Relaxed structures from a DFT study of the reaction AlCH3(g) → AlCH3* (adsorption of a growth species) on clean GaN(11-20)

They can include metastable forms, forms that only their symmetry keeps from distorting, and reference structures, such as a clean host or a free molecule. Many lattices were held, and may come from another functional. Learned potentials proposed many of the starting structures, and made any amorphous part.

A slab (1 Al, 1 C, 40 Ga, 19 H and 40 N atoms), relaxed in r2SCAN+rVV10 with the first 32 atoms held:
101
Lattice="11.0051 0 0 0 10.3482 0 0 0 25" pbc="T T F"
H 3.844 2.071 6
H 9.347 2.071 6
H 1.658 4.658 6
H 7.161 4.658 6
H 3.844 7.245 6
H 9.347 7.245 6
H 1.658 9.832 6
H 7.161 9.832 6
H 1.394 2.281 6.458
H 6.897 2.281 6.458
H 4.109 4.868 6.458
H 9.611 4.868 6.458
H 1.394 7.455 6.458
H 6.897 7.455 6.458
H 4.109 10.042 6.458
H 9.611 10.042 6.458
Ga 0.917 0 7.284
Ga 6.42 0 7.284
N 0.917 1.949 7.284
N 6.42 1.949 7.284
Ga 4.585 2.587 7.284
Ga 10.088 2.587 7.284
N 4.585 4.536 7.284
N 10.088 4.536 7.284
Ga 0.917 5.174 7.284
Ga 6.42 5.174 7.284
N 0.917 7.123 7.284
N 6.42 7.123 7.284
Ga 4.585 7.761 7.284
Ga 10.088 7.761 7.284
N 4.585 9.71 7.284
N 10.088 9.71 7.284
Ga 3.648 0.027 8.873
Ga 9.147 0.031 8.869
N 3.687 1.973 8.894
N 9.192 1.978 8.899
Ga 1.856 2.612 8.875
Ga 7.354 2.621 8.871
N 1.82 4.559 8.892
N 7.307 4.566 8.904
Ga 3.655 5.201 8.881
Ga 9.142 5.197 8.865
N 3.687 7.148 8.895
N 9.189 7.144 8.893
Ga 1.857 7.787 8.874
Ga 7.352 7.783 8.878
N 1.814 9.733 8.894
N 7.317 9.731 8.892
N 6.423 1.974 10.449
Ga 0.91 0.03 10.464
Ga 6.399 0.023 10.46
N 0.945 1.98 10.474
Ga 4.584 2.62 10.473
Ga 10.109 2.605 10.48
N 4.549 4.568 10.482
N 10.097 4.562 10.451
Ga 0.928 5.207 10.462
Ga 6.388 5.203 10.502
N 0.936 7.157 10.471
N 6.428 7.155 10.463
Ga 4.589 7.789 10.473
Ga 10.102 7.798 10.454
N 4.558 9.743 10.468
N 10.074 9.745 10.459
Ga 9.124 5.211 11.998
Ga 3.657 0.03 12.12
Ga 9.14 0.023 12.087
N 3.675 1.98 12.098
N 9.174 1.969 12.072
Ga 1.843 2.607 12.132
Ga 7.343 2.613 12.065
N 1.824 4.557 12.104
N 7.334 4.557 12.068
N 3.661 7.144 12.089
N 9.166 7.148 12.063
Ga 1.849 7.777 12.121
Ga 7.323 7.764 12.12
N 1.832 9.725 12.082
N 7.329 9.723 12.067
Ga 3.697 5.2 12.166
Ga 6.235 0.141 13.446
Ga 0.707 5.317 13.432
Ga 10.243 7.93 13.438
Ga 0.753 0.149 13.454
Ga 4.786 2.769 13.472
Ga 4.785 7.897 13.457
Ga 10.176 2.574 13.611
N 0.928 1.967 13.683
N 6.46 1.96 13.654
N 10 4.536 13.658
N 4.635 4.575 13.695
N 0.892 7.122 13.675
N 6.445 7.149 13.682
N 4.562 9.72 13.673
N 10.064 9.744 13.665
Ga 6.423 5.263 13.797
Al 8.518 4.211 14.769
H 9.4 1.298 15.266
C 9.083 2.33 15.512
H 8.03 2.158 15.773
H 9.665 2.6 16.404

A slab (1 Al, 1 C, 40 Ga, 19 H and 40 N atoms), relaxed in r2SCAN+rVV10 with the first 32 atoms held:
101
Lattice="11.0051 0 0 0 10.3482 0 0 0 25" pbc="T T F"
H 3.844 2.071 6
H 9.347 2.071 6
H 1.658 4.658 6
H 7.161 4.658 6
H 3.844 7.245 6
H 9.347 7.245 6
H 1.658 9.832 6
H 7.161 9.832 6
H 1.394 2.281 6.458
H 6.897 2.281 6.458
H 4.109 4.868 6.458
H 9.611 4.868 6.458
H 1.394 7.455 6.458
H 6.897 7.455 6.458
H 4.109 10.042 6.458
H 9.611 10.042 6.458
Ga 0.917 0 7.284
Ga 6.42 0 7.284
N 0.917 1.949 7.284
N 6.42 1.949 7.284
Ga 4.585 2.587 7.284
Ga 10.088 2.587 7.284
N 4.585 4.536 7.284
N 10.088 4.536 7.284
Ga 0.917 5.174 7.284
Ga 6.42 5.174 7.284
N 0.917 7.123 7.284
N 6.42 7.123 7.284
Ga 4.585 7.761 7.284
Ga 10.088 7.761 7.284
N 4.585 9.71 7.284
N 10.088 9.71 7.284
Ga 3.649 0.024 8.874
Ga 9.153 0.025 8.876
N 3.689 1.97 8.893
N 9.193 1.973 8.902
Ga 1.857 2.615 8.871
Ga 7.36 2.623 8.865
N 1.818 4.56 8.891
N 7.307 4.565 8.902
Ga 3.652 5.202 8.876
Ga 9.145 5.196 8.877
N 3.689 7.149 8.895
N 9.192 7.145 8.895
Ga 1.856 7.785 8.875
Ga 7.357 7.78 8.881
N 1.816 9.733 8.894
N 7.32 9.731 8.895
Ga 0.913 0.025 10.469
Ga 6.409 0.005 10.468
N 0.951 1.977 10.471
N 6.429 1.961 10.461
Ga 4.594 2.628 10.455
Ga 10.118 2.618 10.47
N 4.565 4.571 10.464
N 10.081 4.566 10.461
Ga 0.915 5.202 10.466
Ga 6.406 5.212 10.511
N 0.939 7.155 10.469
N 6.44 7.165 10.475
Ga 4.599 7.786 10.47
Ga 10.1 7.783 10.47
N 4.568 9.739 10.465
N 10.076 9.739 10.466
Ga 7.38 2.649 12
Ga 3.669 0.004 12.117
Ga 9.166 0.01 12.108
N 3.703 1.954 12.079
N 9.181 1.96 12.088
Ga 1.87 2.613 12.114
N 1.845 4.557 12.076
N 7.328 4.565 12.074
Ga 3.686 5.215 12.131
Ga 9.141 5.188 12.1
N 9.175 7.14 12.083
N 3.677 7.16 12.086
Ga 1.855 7.777 12.117
N 1.843 9.726 12.084
N 7.341 9.728 12.093
Ga 7.336 7.739 12.153
Ga 4.73 2.802 13.433
Ga 0.737 5.313 13.448
Ga 0.752 0.139 13.463
Ga 6.27 0.123 13.479
Ga 10.289 2.712 13.487
Ga 4.805 7.874 13.472
Ga 10.267 7.901 13.465
N 0.963 1.952 13.671
N 6.475 2 13.726
N 10.064 4.532 13.662
N 4.582 4.59 13.666
N 0.934 7.127 13.674
N 6.457 7.107 13.716
N 4.597 9.718 13.675
N 10.076 9.721 13.677
Ga 6.422 5.215 13.877
Al 7.446 3.183 14.883
H 9.288 1.32 15.349
C 8.824 2.176 15.868
H 9.604 2.79 16.324
H 8.277 1.695 16.696

A slab (1 Al, 1 C, 40 Ga, 19 H and 40 N atoms), relaxed in r2SCAN+rVV10 with the first 32 atoms held:
101
Lattice="11.0051 0 0 0 10.3482 0 0 0 25" pbc="T T F"
H 3.844 2.071 6
H 9.347 2.071 6
H 1.658 4.658 6
H 7.161 4.658 6
H 3.844 7.245 6
H 9.347 7.245 6
H 1.658 9.832 6
H 7.161 9.832 6
H 1.394 2.281 6.458
H 6.897 2.281 6.458
H 4.109 4.868 6.458
H 9.611 4.868 6.458
H 1.394 7.455 6.458
H 6.897 7.455 6.458
H 4.109 10.042 6.458
H 9.611 10.042 6.458
Ga 0.917 0 7.284
Ga 6.42 0 7.284
N 0.917 1.949 7.284
N 6.42 1.949 7.284
Ga 4.585 2.587 7.284
Ga 10.088 2.587 7.284
N 4.585 4.536 7.284
N 10.088 4.536 7.284
Ga 0.917 5.174 7.284
Ga 6.42 5.174 7.284
N 0.917 7.123 7.284
N 6.42 7.123 7.284
Ga 4.585 7.761 7.284
Ga 10.088 7.761 7.284
N 4.585 9.71 7.284
N 10.088 9.71 7.284
Ga 3.645 0.026 8.875
Ga 9.158 0.022 8.876
N 3.688 1.973 8.895
N 9.19 1.971 8.892
Ga 1.851 2.613 8.878
Ga 7.362 2.612 8.869
N 1.811 4.56 8.898
N 7.317 4.561 8.892
Ga 3.639 5.2 8.872
Ga 9.157 5.209 8.875
N 3.687 7.147 8.898
N 9.199 7.152 8.898
Ga 1.849 7.788 8.884
Ga 7.367 7.784 8.87
N 1.817 9.735 8.895
N 7.318 9.73 8.894
Ga 6.388 5.196 10.446
Ga 0.915 0.026 10.476
Ga 6.407 0.03 10.458
N 0.943 1.981 10.471
N 6.432 1.981 10.459
Ga 4.589 2.612 10.468
Ga 10.105 2.611 10.464
N 4.548 4.567 10.478
N 10.074 4.56 10.456
Ga 0.905 5.207 10.477
N 6.408 7.149 10.467
N 0.958 7.155 10.482
Ga 4.571 7.797 10.475
Ga 10.121 7.79 10.5
N 4.566 9.745 10.474
N 10.083 9.742 10.454
N 7.336 4.555 12.049
N 9.186 7.147 12.046
Ga 7.408 7.785 12.016
Ga 3.652 0.012 12.126
Ga 9.192 0.001 12.114
N 3.665 1.964 12.09
N 9.174 1.961 12.065
Ga 1.834 2.614 12.131
Ga 7.369 2.603 12.086
N 1.8 4.566 12.11
Ga 3.612 5.201 12.117
Ga 9.169 5.218 12.086
N 3.676 7.147 12.126
N 1.843 9.73 12.093
N 7.343 9.723 12.069
Ga 1.779 7.787 12.187
Ga 6.271 0.176 13.433
Ga 6.231 5.242 13.409
Ga 0.714 0.134 13.464
Ga 4.752 2.733 13.454
Ga 10.262 2.716 13.464
Ga 0.682 5.361 13.498
Ga 4.784 7.898 13.474
N 0.939 1.957 13.683
N 6.441 1.987 13.658
N 10.023 4.53 13.667
N 4.551 4.558 13.68
N 6.532 7.104 13.724
N 0.824 7.167 13.699
N 4.623 9.707 13.679
N 10.062 9.743 13.67
Ga 10.009 7.84 13.839
Al 7.91 7.178 15.066
H 6.679 5.639 16.711
C 7.154 6.627 16.78
H 6.363 7.323 17.089
H 7.89 6.58 17.586

A slab (1 Al, 1 C, 40 Ga, 19 H and 40 N atoms), relaxed in r2SCAN+rVV10 with the first 32 atoms held:
101
Lattice="11.0051 0 0 0 10.3482 0 0 0 25" pbc="T T F"
H 3.844 2.071 6
H 9.347 2.071 6
H 1.658 4.658 6
H 7.161 4.658 6
H 3.844 7.245 6
H 9.347 7.245 6
H 1.658 9.832 6
H 7.161 9.832 6
H 1.394 2.281 6.458
H 6.897 2.281 6.458
H 4.109 4.868 6.458
H 9.611 4.868 6.458
H 1.394 7.455 6.458
H 6.897 7.455 6.458
H 4.109 10.042 6.458
H 9.611 10.042 6.458
Ga 0.917 0 7.284
Ga 6.42 0 7.284
N 0.917 1.949 7.284
N 6.42 1.949 7.284
Ga 4.585 2.587 7.284
Ga 10.088 2.587 7.284
N 4.585 4.536 7.284
N 10.088 4.536 7.284
Ga 0.917 5.174 7.284
Ga 6.42 5.174 7.284
N 0.917 7.123 7.284
N 6.42 7.123 7.284
Ga 4.585 7.761 7.284
Ga 10.088 7.761 7.284
N 4.585 9.71 7.284
N 10.088 9.71 7.284
Ga 3.651 0.026 8.878
Ga 9.145 0.025 8.869
N 3.691 1.973 8.898
N 9.191 1.974 8.892
Ga 1.863 2.613 8.872
Ga 7.351 2.622 8.874
N 1.816 4.561 8.898
N 7.31 4.566 8.897
Ga 3.654 5.201 8.883
Ga 9.142 5.198 8.869
N 3.686 7.148 8.895
N 9.191 7.144 8.895
Ga 1.858 7.788 8.875
Ga 7.35 7.784 8.876
N 1.815 9.735 8.895
N 7.317 9.732 8.892
Ga 10.119 2.611 10.444
Ga 0.914 0.028 10.469
Ga 6.401 0.025 10.463
N 0.953 1.983 10.477
N 6.433 1.974 10.454
Ga 4.597 2.62 10.476
N 4.547 4.568 10.48
N 10.102 4.564 10.466
Ga 0.934 5.213 10.476
Ga 6.389 5.203 10.498
N 0.939 7.161 10.476
N 6.427 7.155 10.453
Ga 4.59 7.788 10.476
Ga 10.103 7.794 10.458
N 4.559 9.742 10.472
N 10.075 9.745 10.46
N 9.17 1.974 12.048
N 7.325 4.559 12.042
Ga 9.103 5.199 12.013
Ga 3.667 0.028 12.132
Ga 9.138 0.021 12.086
N 3.696 1.98 12.108
Ga 1.886 2.617 12.118
Ga 7.337 2.631 12.086
N 1.831 4.564 12.125
N 3.663 7.145 12.094
N 9.17 7.137 12.07
Ga 1.855 7.779 12.126
Ga 7.319 7.762 12.112
N 1.835 9.732 12.092
N 7.335 9.722 12.063
Ga 3.726 5.202 12.183
Ga 10.262 2.671 13.411
Ga 10.244 7.944 13.431
Ga 6.243 0.127 13.46
Ga 0.746 0.157 13.455
Ga 4.818 2.774 13.492
Ga 0.733 5.322 13.477
Ga 4.793 7.892 13.466
N 6.477 1.938 13.658
N 0.938 1.983 13.679
N 9.988 4.534 13.729
N 4.683 4.581 13.695
N 0.888 7.13 13.681
N 6.452 7.152 13.668
N 4.563 9.715 13.684
N 10.065 9.753 13.658
Ga 6.506 5.241 13.829
Al 8.65 4.786 15.082
C 9.492 4.848 16.841
H 10.16 5.718 16.902
H 10.12 3.967 17.016
H 8.781 4.923 17.668

A slab (1 Al, 1 C, 40 Ga, 19 H and 40 N atoms), relaxed in r2SCAN+rVV10 with the first 32 atoms held:
101
Lattice="11.0051 0 0 0 10.3482 0 0 0 25" pbc="T T F"
H 3.844 2.071 6
H 9.347 2.071 6
H 1.658 4.658 6
H 7.161 4.658 6
H 3.844 7.245 6
H 9.347 7.245 6
H 1.658 9.832 6
H 7.161 9.832 6
H 1.394 2.281 6.458
H 6.897 2.281 6.458
H 4.109 4.868 6.458
H 9.611 4.868 6.458
H 1.394 7.455 6.458
H 6.897 7.455 6.458
H 4.109 10.042 6.458
H 9.611 10.042 6.458
Ga 0.917 0 7.284
Ga 6.42 0 7.284
N 0.917 1.949 7.284
N 6.42 1.949 7.284
Ga 4.585 2.587 7.284
Ga 10.088 2.587 7.284
N 4.585 4.536 7.284
N 10.088 4.536 7.284
Ga 0.917 5.174 7.284
Ga 6.42 5.174 7.284
N 0.917 7.123 7.284
N 6.42 7.123 7.284
Ga 4.585 7.761 7.284
Ga 10.088 7.761 7.284
N 4.585 9.71 7.284
N 10.088 9.71 7.284
Ga 3.648 0.027 8.872
Ga 9.15 0.026 8.874
N 3.686 1.972 8.892
N 9.188 1.974 8.896
Ga 1.855 2.615 8.872
Ga 7.355 2.625 8.871
N 1.815 4.561 8.893
N 7.31 4.571 8.905
Ga 3.651 5.197 8.877
Ga 9.146 5.198 8.879
N 3.69 7.145 8.895
N 9.196 7.147 8.903
Ga 1.856 7.787 8.874
Ga 7.36 7.781 8.875
N 1.816 9.733 8.893
N 7.319 9.728 8.89
Ga 0.908 0.03 10.463
Ga 6.41 0.035 10.454
N 0.932 1.982 10.462
N 6.435 1.979 10.455
Ga 4.597 2.619 10.462
Ga 10.099 2.622 10.466
N 4.567 4.566 10.462
N 10.074 4.574 10.471
Ga 0.913 5.204 10.468
Ga 6.407 5.191 10.517
N 0.946 7.157 10.473
N 6.442 7.151 10.479
Ga 4.603 7.788 10.459
Ga 10.109 7.787 10.477
N 4.571 9.737 10.46
N 10.073 9.74 10.464
Ga 3.652 0.02 12.1
Ga 9.168 0.036 12.106
N 3.658 1.957 12.06
N 9.18 1.98 12.086
Ga 1.847 2.621 12.101
Ga 7.35 2.612 12.094
N 7.318 4.548 12.098
N 1.85 4.566 12.075
Ga 3.7 5.182 12.131
Ga 9.134 5.181 12.114
N 3.701 7.134 12.085
N 9.178 7.143 12.11
Ga 1.872 7.779 12.114
Ga 7.363 7.801 12.076
N 1.835 9.726 12.076
N 7.347 9.745 12.062
Ga 6.242 0.148 13.44
Ga 0.749 0.168 13.448
Ga 0.754 5.326 13.448
Ga 4.774 7.914 13.44
Ga 4.725 2.707 13.462
Ga 10.265 2.752 13.474
Ga 10.301 7.926 13.473
N 0.94 1.98 13.669
N 6.424 1.96 13.653
N 4.576 4.52 13.667
N 10.075 4.572 13.683
N 0.962 7.139 13.677
N 6.478 7.212 13.697
N 4.565 9.726 13.668
N 10.082 9.74 13.666
Ga 6.401 4.981 13.831
Al 7.545 6.596 15.064
H 8.884 8.667 15.893
H 9.873 7.192 16.054
C 8.854 7.596 16.115
H 8.569 7.481 17.171

A slab (1 Al, 1 C, 40 Ga, 19 H and 40 N atoms), relaxed in r2SCAN+rVV10 with the first 32 atoms held:
101
Lattice="11.0051 0 0 0 10.3482 0 0 0 25" pbc="T T F"
H 3.844 2.071 6
H 9.347 2.071 6
H 1.658 4.658 6
H 7.161 4.658 6
H 3.844 7.245 6
H 9.347 7.245 6
H 1.658 9.832 6
H 7.161 9.832 6
H 1.394 2.281 6.458
H 6.897 2.281 6.458
H 4.109 4.868 6.458
H 9.611 4.868 6.458
H 1.394 7.455 6.458
H 6.897 7.455 6.458
H 4.109 10.042 6.458
H 9.611 10.042 6.458
Ga 0.917 0 7.284
Ga 6.42 0 7.284
N 0.917 1.949 7.284
N 6.42 1.949 7.284
Ga 4.585 2.587 7.284
Ga 10.088 2.587 7.284
N 4.585 4.536 7.284
N 10.088 4.536 7.284
Ga 0.917 5.174 7.284
Ga 6.42 5.174 7.284
N 0.917 7.123 7.284
N 6.42 7.123 7.284
Ga 4.585 7.761 7.284
Ga 10.088 7.761 7.284
N 4.585 9.71 7.284
N 10.088 9.71 7.284
Ga 3.648 0.029 8.871
Ga 9.15 0.028 8.873
N 3.686 1.973 8.892
N 9.188 1.976 8.896
Ga 1.855 2.616 8.871
Ga 7.355 2.626 8.871
N 1.815 4.563 8.893
N 7.31 4.572 8.905
Ga 3.651 5.199 8.876
Ga 9.146 5.2 8.878
N 3.69 7.147 8.895
N 9.196 7.149 8.904
Ga 1.857 7.788 8.873
Ga 7.36 7.782 8.876
N 1.816 9.735 8.893
N 7.318 9.729 8.891
Ga 0.907 0.033 10.463
Ga 6.409 0.038 10.454
N 0.932 1.985 10.461
N 6.435 1.982 10.454
Ga 4.597 2.621 10.462
Ga 10.099 2.625 10.466
N 4.567 4.568 10.462
N 10.073 4.577 10.47
Ga 0.913 5.208 10.467
Ga 6.407 5.194 10.516
N 0.947 7.16 10.474
N 6.442 7.154 10.48
Ga 4.604 7.792 10.46
Ga 10.109 7.791 10.477
N 4.57 9.741 10.461
N 10.072 9.743 10.465
Ga 3.651 0.023 12.1
Ga 9.166 0.04 12.106
N 3.657 1.96 12.06
N 9.179 1.984 12.085
Ga 1.847 2.625 12.1
Ga 7.349 2.616 12.093
N 1.85 4.57 12.073
N 7.318 4.552 12.096
Ga 3.7 5.185 12.129
Ga 9.134 5.186 12.112
N 3.702 7.138 12.086
N 9.179 7.147 12.11
Ga 1.872 7.784 12.116
Ga 7.364 7.804 12.078
N 1.834 9.731 12.077
N 7.346 9.748 12.062
Ga 0.746 0.173 13.449
Ga 6.242 0.153 13.44
Ga 0.753 5.331 13.446
Ga 4.777 7.916 13.441
Ga 4.722 2.711 13.463
Ga 10.265 2.758 13.471
Ga 10.299 7.931 13.475
N 0.938 1.985 13.668
N 6.422 1.964 13.651
N 4.574 4.524 13.666
N 10.075 4.578 13.682
N 0.961 7.144 13.677
N 6.481 7.213 13.7
N 4.566 9.728 13.667
N 10.08 9.745 13.667
Ga 6.399 4.985 13.828
Al 7.548 6.592 15.068
H 8.902 8.653 15.908
H 9.89 7.174 16.032
C 8.872 7.579 16.114
H 8.603 7.447 17.171

A slab (1 Al, 1 C, 40 Ga, 19 H and 40 N atoms), relaxed in r2SCAN+rVV10 with the first 32 atoms held:
101
Lattice="11.0051 0 0 0 10.3482 0 0 0 25" pbc="T T F"
H 3.844 2.071 6
H 9.347 2.071 6
H 1.658 4.658 6
H 7.161 4.658 6
H 3.844 7.245 6
H 9.347 7.245 6
H 1.658 9.832 6
H 7.161 9.832 6
H 1.394 2.281 6.458
H 6.897 2.281 6.458
H 4.109 4.868 6.458
H 9.611 4.868 6.458
H 1.394 7.455 6.458
H 6.897 7.455 6.458
H 4.109 10.042 6.458
H 9.611 10.042 6.458
Ga 0.917 0 7.284
Ga 6.42 0 7.284
N 0.917 1.949 7.284
N 6.42 1.949 7.284
Ga 4.585 2.587 7.284
Ga 10.088 2.587 7.284
N 4.585 4.536 7.284
N 10.088 4.536 7.284
Ga 0.917 5.174 7.284
Ga 6.42 5.174 7.284
N 0.917 7.123 7.284
N 6.42 7.123 7.284
Ga 4.585 7.761 7.284
Ga 10.088 7.761 7.284
N 4.585 9.71 7.284
N 10.088 9.71 7.284
Ga 3.642 0.026 8.872
Ga 9.157 0.034 8.874
N 3.686 1.974 8.896
N 9.196 1.978 8.896
Ga 1.85 2.615 8.88
Ga 7.366 2.613 8.866
N 1.817 4.562 8.894
N 7.314 4.559 8.902
Ga 3.646 5.202 8.875
Ga 9.155 5.197 8.876
N 3.69 7.149 8.897
N 9.191 7.145 8.892
Ga 1.853 7.787 8.877
Ga 7.362 7.785 8.872
N 1.814 9.734 8.896
N 7.318 9.734 8.892
Ga 6.396 0.02 10.45
Ga 0.909 0.031 10.474
N 0.954 1.979 10.476
N 6.407 1.975 10.462
Ga 4.569 2.628 10.471
Ga 10.119 2.615 10.494
N 4.566 4.576 10.474
N 10.078 4.567 10.454
Ga 0.91 5.202 10.473
Ga 6.406 5.209 10.473
N 0.944 7.156 10.471
N 6.436 7.159 10.468
Ga 4.593 7.791 10.47
Ga 10.105 7.786 10.465
N 4.557 9.745 10.474
N 10.078 9.734 10.453
N 9.185 1.968 12.042
Ga 7.404 2.612 11.998
Ga 3.634 0.03 12.117
Ga 9.177 0.039 12.091
N 3.672 1.977 12.112
N 1.841 4.557 12.084
N 7.334 4.551 12.097
Ga 3.648 5.202 12.12
Ga 9.187 5.175 12.115
N 9.174 7.133 12.066
N 3.676 7.153 12.094
Ga 1.843 7.789 12.129
Ga 7.369 7.78 12.103
N 1.823 9.739 12.101
N 7.343 9.737 12.059
Ga 1.784 2.614 12.168
Ga 6.27 0.108 13.43
Ga 0.706 0.176 13.485
Ga 4.753 2.755 13.462
Ga 0.717 5.302 13.459
Ga 6.261 5.35 13.485
Ga 4.769 7.926 13.46
Ga 10.276 7.886 13.457
N 10.054 9.695 13.649
N 0.847 1.984 13.691
N 6.496 1.971 13.731
N 4.591 4.559 13.677
N 10.065 4.554 13.662
N 0.949 7.123 13.681
N 6.449 7.165 13.678
N 4.586 9.754 13.677
Ga 10.044 2.637 13.815
Al 7.814 2.634 14.949
H 7.544 4.958 16.031
H 5.974 4.122 16.146
C 7.059 3.981 16.171
H 7.324 3.692 17.197

A slab (1 Al, 1 C, 40 Ga, 19 H and 40 N atoms), relaxed in r2SCAN+rVV10 with the first 32 atoms held:
101
Lattice="11.0051 0 0 0 10.3482 0 0 0 25" pbc="T T F"
H 3.844 2.071 6
H 9.347 2.071 6
H 1.658 4.658 6
H 7.161 4.658 6
H 3.844 7.245 6
H 9.347 7.245 6
H 1.658 9.832 6
H 7.161 9.832 6
H 1.394 2.281 6.458
H 6.897 2.281 6.458
H 4.109 4.868 6.458
H 9.611 4.868 6.458
H 1.394 7.455 6.458
H 6.897 7.455 6.458
H 4.109 10.042 6.458
H 9.611 10.042 6.458
Ga 0.917 0 7.284
Ga 6.42 0 7.284
N 0.917 1.949 7.284
N 6.42 1.949 7.284
Ga 4.585 2.587 7.284
Ga 10.088 2.587 7.284
N 4.585 4.536 7.284
N 10.088 4.536 7.284
Ga 0.917 5.174 7.284
Ga 6.42 5.174 7.284
N 0.917 7.123 7.284
N 6.42 7.123 7.284
Ga 4.585 7.761 7.284
Ga 10.088 7.761 7.284
N 4.585 9.71 7.284
N 10.088 9.71 7.284
Ga 3.647 0.028 8.872
Ga 9.146 0.018 8.876
N 3.692 1.98 8.899
N 9.193 1.967 8.894
Ga 1.86 2.617 8.872
Ga 7.36 2.602 8.869
N 1.83 4.564 8.893
N 7.326 4.551 8.869
Ga 3.657 5.216 8.882
Ga 9.159 5.2 8.867
N 9.177 7.143 8.893
N 3.697 7.16 8.907
Ga 1.857 7.789 8.874
Ga 7.344 7.784 8.9
N 1.81 9.738 8.896
N 7.312 9.727 8.9
N 6.432 1.949 10.446
N 10.108 4.559 10.44
Ga 6.41 5.218 10.407
Ga 0.895 0.031 10.467
N 0.947 1.986 10.468
Ga 4.603 2.625 10.47
Ga 10.111 2.605 10.461
N 4.578 4.582 10.496
Ga 0.933 5.208 10.466
N 0.906 7.157 10.45
N 6.427 7.159 10.516
Ga 4.581 7.808 10.524
Ga 10.067 7.786 10.474
N 10.057 9.736 10.471
N 4.555 9.759 10.465
Ga 6.399 10.345 10.479
N 7.432 4.462 11.903
Ga 3.65 0.052 12.101
N 9.192 1.931 12.071
N 3.681 2.025 12.099
Ga 7.373 2.533 12.062
Ga 1.85 2.627 12.119
N 1.866 4.576 12.106
Ga 9.211 5.198 12.063
Ga 3.676 5.282 12.128
N 9.126 7.141 12.094
N 3.643 7.204 12.088
Ga 1.82 7.792 12.077
N 1.822 9.748 12.074
N 7.303 9.699 12.131
Ga 9.14 10.333 12.127
Ga 7.258 7.745 12.25
Ga 6.489 5.194 13.285
Ga 0.734 0.147 13.467
Ga 6.19 0.154 13.477
Ga 10.267 2.721 13.453
Ga 4.766 2.758 13.497
Ga 0.734 5.334 13.465
Ga 10.238 7.902 13.47
N 10.068 4.538 13.646
N 0.94 1.965 13.677
N 6.446 1.986 13.653
N 4.686 4.634 13.736
N 0.915 7.148 13.654
N 10.065 9.718 13.686
N 4.509 9.804 13.676
N 6.415 6.943 13.815
Ga 4.221 7.974 13.893
Al 5.001 6.12 15.057
H 6.335 4.676 16.678
C 5.547 5.431 16.791
H 4.718 4.954 17.325
H 5.943 6.22 17.437
